Relaxed point defects in GaAs (P63mc)

Each is one defect in a periodic cell, named by the atoms that it adds and removes. Nearby atoms may have rearranged, and its site needn't be the most stable one. Unless it was free, the lattice is the bulk crystal's, which may come from another functional.

One interstitial H atom (As18Ga18H), relaxed in r2SCAN with the lattice free:
37
Lattice="6.0263 3.4695 -0.0054 0 6.939 -0.0108 0 -0.0305 19.7108" pbc="T T T"
H 2.011 1.659 1.723
As 2.011 3.169 2.33
As 0.015 6.92 2.45
As 4.007 6.92 2.45
Ga 2.011 5.745 3.251
Ga 5.955 5.75 3.32
Ga 4.094 9.219 3.315
As 2.011 5.756 5.727
As 6.025 5.77 5.765
As 4.023 9.24 5.759
Ga 0.008 4.62 6.58
Ga 4.014 4.62 6.58
Ga 2.011 8.073 6.556
As 2.011 1.149 9.025
As 0.004 4.621 9.029
As 4.018 4.621 9.029
Ga 2.011 3.464 9.849
Ga 4.018 6.938 9.845
Ga 0.004 -0.001 9.856
As 0.002 0.004 12.324
As 2.011 3.472 12.315
As 4.02 6.943 12.313
Ga 2.011 1.16 13.141
Ga 0.004 4.629 13.133
Ga 4.018 4.629 13.133
As 2.011 1.166 15.593
As 0.008 4.628 15.585
As 4.014 4.628 15.585
Ga 4.028 2.313 16.403
Ga 2.011 5.794 16.402
Ga 6.02 5.783 16.398
As 6.014 5.803 18.849
As 4.034 2.333 18.855
As 2.011 5.832 18.86
Ga 2.011 3.505 19.59
Ga 0.004 0.033 19.706
Ga 4.018 6.972 19.696
